Relaxed structures from a DFT study of Co substituting for Si at the coincidence interface of Si-terminated CoSi2(111) with Si-terminated 3C-SiC(111)

They can include metastable forms and reference structures, such as a clean host or a free molecule. Learned potentials proposed many of the starting structures, and made any amorphous part.

A periodic cell (Co33Si63), relaxed in r2SCAN:
96
Lattice="10.6311 0 0 0 10.6311 0 0 0 10.6311" pbc="T T T"
Co 10.565 -0.001 0.002
Co 10.602 5.307 0.006
Co 2.663 7.997 0.005
Co 7.968 8.034 0.002
Co 5.411 0.062 0.066
Co 7.906 2.558 0.065
Si 1.313 1.323 1.327
Si 3.943 1.314 1.318
Si 1.326 3.991 1.324
Si 4.014 3.951 1.312
Si 6.654 4.029 1.317
Si 9.287 3.975 1.333
Si 1.335 6.632 1.336
Si 3.977 6.644 1.325
Si 6.644 6.654 1.327
Si 9.295 6.654 1.327
Si 1.316 9.304 1.327
Si 3.992 9.312 1.332
Si 9.334 1.389 1.391
Si 6.579 9.264 1.391
Si 9.344 9.252 1.387
Co 5.432 2.537 2.542
Co 7.903 0.063 2.558
Co 2.69 5.277 2.647
Co 0.018 2.678 2.683
Co 7.975 5.332 2.653
Co 5.288 7.95 2.683
Co -0.001 7.969 2.682
Co 2.637 10.623 2.652
Si 4.056 3.913 3.916
Si 1.327 1.321 3.993
Si 4.012 1.306 3.957
Si 6.654 1.314 4.031
Si 9.285 1.328 3.977
Si 1.35 3.99 3.995
Si 6.66 3.954 3.959
Si 9.294 3.995 3.998
Si 1.342 6.627 3.976
Si 3.975 6.616 3.995
Si 6.648 6.643 3.994
Si 9.299 6.643 4.002
Si 1.324 9.298 3.999
Si 3.972 9.307 4
Si 6.637 9.312 3.979
Si 9.254 9.345 3.956
Co 10.6 0.001 5.308
Co 2.69 2.642 5.282
Co 7.978 2.649 5.333
Co 0.003 5.311 5.315
Co 5.325 5.278 5.281
Co 2.656 7.965 5.315
Co 7.964 7.998 5.309
Co 5.318 10.624 5.335
Si 1.333 1.33 6.635
Si 3.979 1.324 6.647
Si 1.344 3.974 6.628
Si 3.975 3.992 6.62
Si 6.647 3.99 6.644
Si 9.3 3.996 6.646
Si 1.337 6.63 6.633
Si 3.996 6.625 6.628
Si 6.634 6.632 6.638
Si 9.287 6.639 6.64
Si 1.331 9.314 6.642
Si 3.97 9.299 6.646
Si 9.294 9.303 6.645
Si 6.645 1.323 6.656
Si 9.295 1.325 6.655
Si 6.644 9.306 6.655
Co 2.663 0.004 8
Co 7.968 0 8.038
Co -0.001 2.679 7.971
Co 5.289 2.68 7.953
Co 2.657 5.312 7.969
Co 7.965 5.305 7.999
Co 0.017 7.95 7.953
Co 5.288 7.97 7.971
Si 9.361 9.238 9.24
Si 1.317 1.325 9.307
Si 3.992 1.33 9.316
Si 6.579 1.39 9.269
Si 9.347 1.383 9.256
Si 1.323 3.997 9.303
Si 3.974 3.996 9.309
Si 6.639 3.974 9.315
Si 9.255 3.956 9.347
Si 1.331 6.639 9.315
Si 3.971 6.643 9.303
Si 9.294 6.641 9.306
Si 6.643 6.654 9.305
Si 1.325 9.302 9.306
Si 4.015 9.345 9.347
Si 6.583 9.253 9.258
Co 2.636 2.651 10.627
Co 5.318 5.331 10.626
Co 8.006 10.595 10.595

A periodic cell (Co33Si63, net moment 2.3 μB), relaxed in r2SCAN:
96
Lattice="10.6311 0 0 0 10.6311 0 0 0 10.6311" pbc="T T T"
Co 5.333 0.024 0.017
Co 7.954 2.646 0.014
Si 1.326 1.333 1.327
Si 3.966 1.337 1.328
Co 6.641 1.337 1.328
Si 9.318 1.336 1.327
Si 1.325 3.997 1.328
Si 3.978 3.995 1.327
Si 6.642 4.013 1.328
Si 9.304 3.995 1.326
Si 1.327 6.646 1.324
Si 6.641 6.647 1.325
Si 3.98 6.652 1.329
Si 9.302 6.652 1.328
Si 1.326 9.307 1.328
Si 3.98 9.301 1.326
Si 6.641 9.29 1.328
Si 9.305 9.3 1.325
Co 7.951 0.023 2.636
Co 5.328 2.647 2.64
Co 2.653 0.004 2.657
Co 10.629 2.665 2.658
Co 2.657 5.317 2.656
Co 7.972 5.324 2.658
Co 5.31 7.976 2.658
Co 10.625 7.982 2.656
Si 1.325 1.337 3.988
Si 3.978 1.331 3.989
Si 6.64 1.336 4.004
Si 9.303 1.334 3.987
Si 1.329 3.989 3.984
Si 3.996 3.982 3.973
Si 6.642 3.996 3.989
Si 9.302 3.997 3.99
Si 3.982 6.644 3.984
Si 1.325 6.652 3.983
Si 6.641 6.653 3.989
Si 9.302 6.65 3.985
Si 1.323 9.305 3.984
Si 3.979 9.306 3.99
Si 6.641 9.3 3.988
Si 9.284 9.324 3.971
Co 5.31 0.004 5.315
Co 10.623 0.004 5.308
Co 2.657 2.662 5.31
Co 7.972 2.666 5.315
Co -0.001 5.322 5.315
Co 5.312 5.318 5.309
Co 2.653 7.977 5.315
Co 7.97 7.983 5.31
Si 1.326 1.329 6.64
Si 3.981 1.338 6.644
Si 6.643 1.332 6.641
Si 9.3 1.336 6.644
Si 1.326 3.99 6.644
Si 3.983 3.991 6.636
Si 6.64 3.997 6.643
Si 9.301 3.989 6.644
Si 1.326 6.649 6.641
Si 6.642 6.646 6.642
Si 3.987 6.652 6.643
Si 9.295 6.653 6.642
Si 1.326 9.315 6.644
Si 3.984 9.304 6.644
Si 6.64 9.308 6.643
Si 9.3 9.304 6.637
Co 2.66 0.005 7.975
Co 7.973 0.002 7.97
Co 5.31 2.667 7.97
Co 10.626 2.662 7.973
Co 2.653 5.322 7.97
Co 7.971 5.316 7.974
Co -0.001 7.977 7.969
Co 5.312 7.982 7.975
Si 1.326 1.337 9.298
Si 3.981 1.333 9.295
Si 6.642 1.337 9.281
Si 9.305 1.331 9.293
Si 1.322 3.991 9.298
Si 3.979 3.998 9.297
Si 6.643 3.994 9.294
Si 9.286 3.981 9.314
Si 9.301 6.643 9.297
Si 1.326 6.652 9.305
Si 3.984 6.65 9.299
Si 6.641 6.652 9.298
Si 1.33 9.303 9.297
Si 3.999 9.324 9.316
Si 6.642 9.3 9.295
Si 9.304 9.305 9.296
Co 0.001 0.003 10.626
Co 2.652 2.666 10.627
Co 5.31 5.321 10.627
Co 10.624 5.317 10.629
Co 2.659 7.982 10.629
Co 7.973 7.976 10.627

A periodic cell (C52Co37Si123, net moment 1.1 μB), relaxed in r2SCAN with the first 53 atoms held:
212
Lattice="11.2757 0 0 -5.6379 9.765 0 0 0 22.6216" pbc="T T T"
Co 0.56 2.131 0.224
Co 3.724 2.077 0.18
Co 7.621 2.184 0.18
Co 5.58 5.506 0.18
Co -4.067 8.218 0.224
Co 3.518 9.182 0.224
Co -1.726 5.23 0.847
Co 1.977 5.653 0.847
Co -0.24 8.648 0.847
Si 2.005 0.775 1.145
Si 9.608 1.346 1.145
Si 5.312 7.645 1.145
Si 5.624 1.184 1.162
Si 0.259 4.25 1.183
Si 3.857 4.306 1.162
Si 7.444 4.276 1.162
Si -2.081 7.419 1.183
Si 1.834 7.861 1.183
Si 0.004 0 19.827
Si 6.062 1.487 19.945
Si 0.769 2.977 19.949
Si 3.901 3.776 19.945
Si 6.963 4.503 19.945
Si -3.438 7.615 19.949
Si 2.681 8.939 19.949
Si 2.999 0.852 20.002
Si 9.044 2.169 20.002
Si -1.332 5.279 19.962
Si 1.738 5.97 19.962
Si 4.882 6.745 20.002
Si -0.395 8.283 19.962
C -0.994 3.494 20.524
C 2.13 4.197 20.493
C -3.062 5.826 20.493
C 3.115 7.154 20.524
C -2.11 8.883 20.524
C 0.944 9.508 20.493
C 9.593 0.386 20.564
C 1.181 1.268 20.564
C 4.352 2.074 20.629
C 7.309 2.729 20.629
C 5.264 4.963 20.629
C 0.004 6.51 20.604
C 6.151 8.112 20.564
Si 5.642 3.255 22.177
Si 0.004 0 22.281
Si 2.08 3.745 22.298
Si -3.429 6.095 22.298
Si 1.361 9.69 22.298
Si -1.45 3.329 22.35
Si 3.486 6.842 22.35
Si -2.024 9.36 22.35
Si 0.004 6.51 22.529
Si 0.123 2.112 2.624
Si 3.715 2.118 2.61
Si 7.505 2.145 2.613
Si 5.575 5.425 2.61
Si -3.898 8.523 2.622
Si 3.67 8.796 2.632
Si 1.803 5.326 2.991
Si -2.011 5.396 2.992
Si -0.027 8.644 3.003
Co 1.894 0.932 3.392
Co 5.614 1.074 3.442
Co 9.427 1.157 3.416
Co 3.72 4.265 3.445
Co 5.463 7.575 3.414
Co -0.098 4.25 3.473
Co 7.374 4.294 3.451
Co 1.868 7.544 3.451
Co -1.961 7.584 3.494
Si 7.524 0.013 4.257
Si 1.843 3.124 4.263
Si 5.558 3.197 4.295
Si 9.266 3.234 4.318
Si 3.705 6.436 4.314
Si -0.067 6.454 4.321
Si 7.361 6.484 4.266
Si -1.907 9.738 4.32
Si 5.578 9.724 4.262
Si 1.791 0.984 5.681
Si 5.541 1.014 5.786
Si 9.328 1.037 5.765
Si -0.076 4.269 5.801
Si 3.662 4.293 5.781
Si 7.4 4.264 5.769
Si -1.969 7.527 5.808
Si 1.794 7.55 5.777
Si 5.522 7.554 5.762
Co 1.806 3.134 6.582
Co 5.522 3.179 6.581
Co 9.291 3.223 6.58
Co -0.08 6.442 6.578
Co 7.427 6.419 6.56
Co 3.648 6.476 6.592
Co -2.011 9.691 6.627
Co 1.788 9.704 6.553
Co 5.554 9.71 6.614
Si -0.163 2.145 7.318
Si 3.705 2.1 7.346
Si 7.427 2.121 7.275
Si 5.529 5.356 7.255
Si -3.879 8.509 7.33
Si -1.959 5.361 7.393
Si 1.791 5.351 7.373
Si -0.106 8.606 7.387
Si 3.651 8.654 7.415
Co 1.751 0.95 8.049
Si -0.082 6.428 8.845
Si 1.687 9.713 8.843
Si 5.4 3.122 8.88
Si 9.348 3.197 8.864
Si 1.825 3.265 8.883
Si 7.426 6.402 8.863
Si 3.612 6.538 8.861
Si -1.99 9.573 8.929
Si 5.429 9.661 8.976
Co 7.349 2.13 9.487
Co 5.481 5.343 9.46
Co 0.025 2.059 9.596
Co 1.81 5.449 9.745
Co -3.943 8.588 9.696
Co 3.414 1.855 9.765
Co -1.866 5.307 9.798
Co -0.162 8.553 9.815
Co 3.505 8.774 9.903
Si 5.487 1.047 10.238
Si 3.661 4.17 10.239
Si 7.372 4.301 10.174
Si -2.064 7.457 10.241
Si 5.392 7.451 10.239
Si 1.73 7.559 10.23
Si 9.266 1.244 10.281
Si 0.028 4.193 10.272
Si 3.136 0.918 12.229
Si -1.335 5.296 12.285
Si 1.773 5.979 12.306
Si -0.332 8.322 12.25
Si 2.752 8.975 12.316
Si 0.818 3.076 12.376
Si -3.375 7.628 12.382
Si 6.123 1.518 12.473
Si 9.139 2.216 12.474
Si 3.95 3.811 12.501
Si 6.995 4.526 12.477
Si 4.872 6.789 12.462
Si 0.071 0.036 12.585
C 1.354 1.318 12.942
C 0.027 6.528 12.926
C -0.899 3.536 13.041
C 2.176 4.264 13.043
C -3.016 5.835 13.027
C 3.106 7.23 13.013
C -2.072 8.89 12.951
C 0.99 9.519 12.991
C 9.619 0.48 13.098
C 4.4 2.071 13.088
C 7.421 2.759 13.076
C 5.273 5.046 13.087
C 6.16 8.069 13.072
Si 0.027 6.531 14.847
Si 1.345 1.296 14.906
Si -0.86 3.537 14.921
Si 2.181 4.285 14.931
Si -2.994 5.801 14.924
Si 3.074 7.254 14.908
Si -2.101 8.828 14.863
Si 0.929 9.513 14.896
Si 9.583 0.495 14.974
Si 4.375 2.036 14.953
Si 7.409 2.764 14.963
Si 5.253 5.036 14.969
Si 6.134 8.042 14.969
C 4.825 0.278 15.539
C -0.405 1.779 15.526
C 2.627 2.538 15.549
C 0.444 4.788 15.526
C -1.691 7.058 15.502
C 1.336 7.759 15.513
C 4.379 8.501 15.546
C -3.839 9.313 15.516
C 7.843 1 15.56
C 5.678 3.279 15.574
C 8.698 4.032 15.562
C 3.504 5.522 15.562
C 6.558 6.289 15.57
Si 4.786 0.266 17.443
Si -0.429 1.769 17.417
Si 2.599 2.539 17.447
Si 0.435 4.779 17.426
Si -1.699 7.043 17.414
Si 1.324 7.755 17.419
Si 4.37 8.494 17.429
Si -3.856 9.306 17.413
Si 7.821 0.978 17.451
Si 5.662 3.268 17.451
Si 8.697 4.008 17.457
Si 3.5 5.529 17.458
Si 6.563 6.283 17.459
C 0.025 0.01 17.97
C 0.843 3.023 18.046
C -3.42 7.564 18.043
C 2.639 8.98 18.046
C 3.042 0.807 18.076
C 6.078 1.509 18.061
C 9.102 2.226 18.076
C 3.926 3.78 18.061
C 6.97 4.507 18.066
C -1.29 5.285 18.059
C 1.746 6.01 18.061
C 4.838 6.762 18.087
C -0.401 8.274 18.057

A periodic cell (C52Co37Si123, net moment 1.3 μB), relaxed in r2SCAN with the first 53 atoms held:
212
Lattice="11.2757 0 0 -5.6379 9.765 0 0 0 22.6216" pbc="T T T"
Co 0.56 2.131 0.224
Co 3.724 2.077 0.18
Co 7.621 2.184 0.18
Co 5.58 5.506 0.18
Co -4.067 8.218 0.224
Co 3.518 9.182 0.224
Co -1.726 5.23 0.847
Co 1.977 5.653 0.847
Co -0.24 8.648 0.847
Si 2.005 0.775 1.145
Si 9.608 1.346 1.145
Si 5.312 7.645 1.145
Si 5.624 1.184 1.162
Si 0.259 4.25 1.183
Si 3.857 4.306 1.162
Si 7.444 4.276 1.162
Si -2.081 7.419 1.183
Si 1.834 7.861 1.183
Si 0.004 0 19.827
Si 6.062 1.487 19.945
Si 0.769 2.977 19.949
Si 3.901 3.776 19.945
Si 6.963 4.503 19.945
Si -3.438 7.615 19.949
Si 2.681 8.939 19.949
Si 2.999 0.852 20.002
Si 9.044 2.169 20.002
Si -1.332 5.279 19.962
Si 1.738 5.97 19.962
Si 4.882 6.745 20.002
Si -0.395 8.283 19.962
C -0.994 3.494 20.524
C 2.13 4.197 20.493
C -3.062 5.826 20.493
C 3.115 7.154 20.524
C -2.11 8.883 20.524
C 0.944 9.508 20.493
C 9.593 0.386 20.564
C 1.181 1.268 20.564
C 4.352 2.074 20.629
C 7.309 2.729 20.629
C 5.264 4.963 20.629
C 0.004 6.51 20.604
C 6.151 8.112 20.564
Si 5.642 3.255 22.177
Si 0.004 0 22.281
Si 2.08 3.745 22.298
Si -3.429 6.095 22.298
Si 1.361 9.69 22.298
Si -1.45 3.329 22.35
Si 3.486 6.842 22.35
Si -2.024 9.36 22.35
Si 0.004 6.51 22.529
Si 0.158 2.157 2.629
Si 3.748 2.159 2.613
Si 7.553 2.192 2.617
Si 5.622 5.468 2.614
Si -3.865 8.576 2.618
Si 3.711 8.844 2.629
Si 1.871 5.396 2.997
Si -1.92 5.491 2.99
Si 0.069 8.743 2.987
Co 1.936 0.985 3.422
Co 9.479 1.207 3.41
Co 3.778 4.318 3.439
Co 7.477 4.374 3.445
Co 5.519 7.628 3.424
Co -1.882 7.686 3.425
Co 5.67 1.159 3.453
Co -0.039 4.331 3.466
Co 1.928 7.607 3.474
Si 0.003 0.023 4.3
Si 3.797 0.064 4.32
Si 7.595 0.089 4.259
Si 1.899 3.19 4.258
Si 5.638 3.29 4.255
Si 9.361 3.286 4.322
Si 0.001 6.54 4.314
Si 3.768 6.493 4.32
Si 7.434 6.568 4.258
Si -1.895 7.632 5.684
Si 1.874 1.086 5.779
Si 5.637 1.115 5.78
Si 9.437 1.128 5.758
Si 0.01 4.369 5.787
Si 3.754 4.387 5.774
Si 7.526 4.372 5.777
Si 1.88 7.638 5.789
Si 5.609 7.657 5.783
Co 7.546 0.039 6.546
Co 1.873 3.292 6.547
Co 5.64 3.294 6.525
Co -1.842 3.276 6.607
Co -3.726 6.569 6.566
Co -0.044 6.57 6.59
Co 3.73 6.575 6.596
Co -1.886 9.729 6.612
Co -0.012 0.052 6.673
Si 3.76 2.181 7.244
Si 7.527 2.212 7.25
Si -1.883 5.382 7.322
Si 5.632 5.472 7.254
Si 0.064 8.755 7.342
Si 0.031 2.206 7.443
Si 1.865 5.476 7.376
Si -3.838 8.737 7.406
Si 3.755 8.751 7.431
Co -1.904 7.591 8.08
Si 7.448 0.034 8.846
Si 5.635 3.302 8.803
Si 1.914 3.364 8.838
Si 3.734 0.021 8.914
Si -1.795 3.34 8.895
Si 0.054 6.534 8.875
Si 7.467 6.486 8.892
Si 3.708 6.642 8.872
Si 0.039 0.047 9.02
Co 3.756 2.201 9.455
Co 7.553 2.221 9.464
Co 5.559 5.49 9.475
Co -1.837 5.545 9.718
Co -0.125 8.631 9.74
Co 1.894 5.555 9.81
Co -3.737 8.521 9.843
Co 0.171 2.264 9.885
Co 3.68 8.868 9.877
Si 5.665 1.14 10.159
Si 3.773 4.321 10.181
Si 0.026 4.449 10.245
Si 7.453 4.386 10.153
Si 1.81 7.717 10.236
Si 2.027 1.027 10.294
Si 9.423 1.324 10.294
Si 5.52 7.58 10.292
Si -3.471 7.62 12.246
Si -0.359 8.292 12.198
Si 0.766 2.929 12.328
Si -1.314 5.268 12.311
Si 1.749 5.928 12.268
Si 3.01 0.787 12.448
Si 2.697 8.94 12.359
Si 6.07 1.472 12.46
Si 9.088 2.194 12.478
Si 3.906 3.755 12.461
Si 6.972 4.489 12.452
Si 4.845 6.748 12.463
Si 5.644 9.736 12.657
C 0.021 6.508 12.922
C -2.12 8.792 12.942
C -0.92 3.496 13.027
C 2.128 4.186 12.991
C -3.039 5.816 12.962
C 3.076 7.186 13.006
C 0.94 9.487 12.997
C 9.557 0.455 13.114
C 1.272 1.239 13.108
C 4.333 2.007 13.063
C 7.367 2.724 13.067
C 5.239 4.991 13.064
C 6.11 8.011 13.114
Si 0.013 6.508 14.84
Si -0.882 3.507 14.915
Si 2.149 4.237 14.901
Si -3.017 5.778 14.887
Si 3.049 7.222 14.904
Si -2.137 8.761 14.865
Si 0.893 9.487 14.899
Si 9.541 0.471 14.995
Si 1.296 1.254 14.987
Si 4.337 1.999 14.951
Si 7.375 2.736 14.956
Si 5.224 4.997 14.953
Si 6.102 8.002 14.986
C 4.785 0.24 15.531
C 8.671 4.008 15.542
C 0.425 4.759 15.514
C 3.475 5.485 15.542
C -1.71 7.015 15.501
C 1.315 7.736 15.513
C -3.866 9.266 15.544
C 7.805 0.977 15.567
C -0.45 1.755 15.558
C 2.598 2.508 15.564
C 5.644 3.244 15.565
C 6.535 6.248 15.561
C 4.347 8.474 15.556
Si 4.764 0.246 17.441
Si -0.456 1.755 17.436
Si 5.643 3.248 17.447
Si 8.681 3.993 17.447
Si 0.424 4.762 17.42
Si 3.484 5.509 17.448
Si -1.714 7.018 17.413
Si 1.31 7.739 17.419
Si 4.351 8.477 17.434
Si -3.871 9.278 17.427
Si 7.799 0.964 17.456
Si 2.585 2.525 17.454
Si 6.549 6.259 17.453
C 0.829 3.01 18.049
C -3.433 7.54 18.046
C 2.623 8.967 18.05
C -5.629 9.759 17.975
C 3.027 0.791 18.08
C 6.059 1.493 18.059
C 9.081 2.215 18.082
C 3.914 3.766 18.062
C 6.955 4.489 18.062
C -1.301 5.266 18.055
C 1.735 5.995 18.057
C 4.825 6.744 18.081
C -0.416 8.257 18.055

A periodic cell (C52Co37Si123, net moment 1.3 μB), relaxed in r2SCAN with the first 53 atoms held:
212
Lattice="11.2757 0 0 -5.6379 9.765 0 0 0 22.6216" pbc="T T T"
Co 0.56 2.131 0.224
Co 3.724 2.077 0.18
Co 7.621 2.184 0.18
Co 5.58 5.506 0.18
Co -4.067 8.218 0.224
Co 3.518 9.182 0.224
Co -1.726 5.23 0.847
Co 1.977 5.653 0.847
Co -0.24 8.648 0.847
Si 2.005 0.775 1.145
Si 9.608 1.346 1.145
Si 5.312 7.645 1.145
Si 5.624 1.184 1.162
Si 0.259 4.25 1.183
Si 3.857 4.306 1.162
Si 7.444 4.276 1.162
Si -2.081 7.419 1.183
Si 1.834 7.861 1.183
Si 0.004 0 19.827
Si 6.062 1.487 19.945
Si 0.769 2.977 19.949
Si 3.901 3.776 19.945
Si 6.963 4.503 19.945
Si -3.438 7.615 19.949
Si 2.681 8.939 19.949
Si 2.999 0.852 20.002
Si 9.044 2.169 20.002
Si -1.332 5.279 19.962
Si 1.738 5.97 19.962
Si 4.882 6.745 20.002
Si -0.395 8.283 19.962
C -0.994 3.494 20.524
C 2.13 4.197 20.493
C -3.062 5.826 20.493
C 3.115 7.154 20.524
C -2.11 8.883 20.524
C 0.944 9.508 20.493
C 9.593 0.386 20.564
C 1.181 1.268 20.564
C 4.352 2.074 20.629
C 7.309 2.729 20.629
C 5.264 4.963 20.629
C 0.004 6.51 20.604
C 6.151 8.112 20.564
Si 5.642 3.255 22.177
Si 0.004 0 22.281
Si 2.08 3.745 22.298
Si -3.429 6.095 22.298
Si 1.361 9.69 22.298
Si -1.45 3.329 22.35
Si 3.486 6.842 22.35
Si -2.024 9.36 22.35
Si 0.004 6.51 22.529
Si 0.146 2.118 2.62
Si 3.73 2.122 2.611
Si 7.536 2.155 2.607
Si 5.6 5.431 2.613
Si -3.876 8.539 2.624
Si 3.697 8.812 2.628
Si 1.839 5.329 2.994
Si -1.978 5.411 2.995
Si 0.023 8.653 2.998
Co 1.912 0.945 3.415
Co 5.651 1.086 3.411
Co 9.455 1.168 3.422
Co 5.493 7.587 3.417
Co -0.083 4.264 3.463
Co 3.759 4.266 3.455
Co 7.416 4.305 3.467
Co -1.921 7.601 3.471
Co 1.914 7.555 3.458
Si 7.57 0.029 4.258
Si 1.861 3.136 4.264
Si 5.601 3.211 4.282
Si 3.748 6.44 4.32
Si -0.028 6.465 4.314
Si 7.398 6.506 4.263
Si 5.614 9.737 4.293
Si -1.884 9.751 4.306
Si 9.309 3.235 4.354
Si 5.605 1.027 5.675
Si 1.829 1.004 5.766
Si 9.395 1.053 5.78
Si -0.061 4.278 5.789
Si 3.716 4.303 5.786
Si 7.469 4.285 5.795
Si -1.934 7.548 5.783
Si 1.852 7.569 5.784
Si 5.579 7.581 5.766
Co 5.597 3.148 6.587
Co 1.8 3.215 6.553
Co -0.037 6.448 6.57
Co 3.7 6.491 6.595
Co 7.482 6.467 6.556
Co -1.894 9.706 6.596
Co 1.829 9.746 6.57
Co 9.365 3.209 6.655
Co 5.6 9.721 6.653
Si 3.632 2.147 7.22
Si 5.587 5.37 7.24
Si -0.033 8.553 7.32
Si -0.025 2.121 7.437
Si 7.528 2.152 7.35
Si -1.905 5.378 7.376
Si 1.836 5.376 7.367
Si -3.809 8.614 7.41
Si 3.702 8.669 7.414
Co 5.59 1.007 8.022
Si 7.518 6.402 8.837
Si -0.043 6.471 8.841
Si 1.888 3.209 8.857
Si 9.344 3.173 8.925
Si 5.581 3.266 8.882
Si 3.679 6.547 8.864
Si -2.025 9.606 8.881
Si 1.818 9.696 8.869
Si 5.582 9.703 8.969
Co 3.758 2.049 9.415
Co 5.582 5.435 9.447
Co -0.112 8.648 9.723
Co 7.215 1.985 9.795
Co -1.841 5.32 9.779
Co 1.839 5.459 9.751
Co 0.081 2.113 9.872
Co -3.896 8.47 9.874
Co 3.608 8.793 9.906
Si 3.733 4.243 10.157
Si 0.049 4.29 10.208
Si 7.403 4.285 10.219
Si -1.933 7.488 10.222
Si 1.777 7.593 10.199
Si 1.997 0.956 10.289
Si 5.411 7.485 10.302
Si 9.31 1.224 10.35
Si 6.193 1.558 12.238
Si -1.35 5.297 12.282
Si 1.748 5.958 12.283
Si -3.448 7.633 12.343
Si -0.374 8.309 12.261
Si 2.733 8.954 12.309
Si 3.038 0.814 12.43
Si 0.781 2.975 12.361
Si 3.927 3.788 12.435
Si 9.105 2.225 12.501
Si 6.981 4.522 12.491
Si 4.839 6.769 12.48
Si 0.031 0.021 12.635
C 0.011 6.524 12.921
C 0.964 9.539 12.904
C 4.403 2.026 12.958
C -0.907 3.53 13.027
C 2.147 4.219 12.99
C -3.038 5.843 13.01
C 3.075 7.211 13.011
C -2.116 8.83 13.001
C 9.577 0.476 13.113
C 1.301 1.281 13.109
C 7.406 2.77 13.1
C 5.243 5.018 13.074
C 6.111 8.051 13.11
Si 0.014 6.524 14.844
Si 4.378 2.015 14.89
Si -0.874 3.531 14.92
Si 2.165 4.261 14.902
Si -3.011 5.797 14.916
Si 3.05 7.245 14.903
Si -2.128 8.792 14.896
Si 0.906 9.524 14.852
Si 9.555 0.49 14.989
Si 1.312 1.28 14.986
Si 7.39 2.76 14.963
Si 5.229 5.019 14.958
Si 6.108 8.027 14.99
C 4.807 0.267 15.515
C 2.63 2.525 15.537
C 0.437 4.778 15.515
C 3.481 5.508 15.546
C -1.703 7.037 15.516
C 1.316 7.766 15.493
C 7.816 0.995 15.556
C -0.438 1.776 15.555
C 5.654 3.263 15.557
C 8.685 4.029 15.558
C 6.538 6.271 15.568
C 4.353 8.492 15.555
C -3.86 9.29 15.552
Si 4.777 0.263 17.433
Si 7.805 0.972 17.45
Si -0.449 1.767 17.433
Si 2.602 2.535 17.441
Si 5.647 3.259 17.442
Si 0.431 4.773 17.421
Si 3.488 5.522 17.449
Si -1.707 7.03 17.421
Si 1.312 7.757 17.41
Si 4.355 8.489 17.434
Si -3.868 9.292 17.432
Si 8.688 4.004 17.455
Si 6.551 6.271 17.458
C 0.012 0.004 17.976
C 0.84 3.018 18.042
C -3.429 7.551 18.049
C 2.626 8.977 18.046
C 3.036 0.802 18.075
C 6.066 1.504 18.058
C 9.086 2.222 18.081
C 3.92 3.777 18.06
C 6.959 4.498 18.061
C -1.294 5.276 18.06
C 1.738 6.01 18.054
C 4.827 6.755 18.083
C -0.411 8.272 18.052
